Relaxed crystal structures

HfZr (P-6m2), relaxed in LDA:
{"group": "P-6m2", "cell": {"a": 3.133, "c": 5.015}, "sites": [["Hf", "1a", 0, 0, 0], ["Zr", "1d", "1/3", "2/3", 0.5]]}

TiS (P-6m2), relaxed in LDA:
{"group": "P-6m2", "cell": {"a": 3.195, "c": 3.159}, "sites": [["Ti", "1a", 0, 0, 0], ["S", "1d", "1/3", "2/3", 0.5]]}
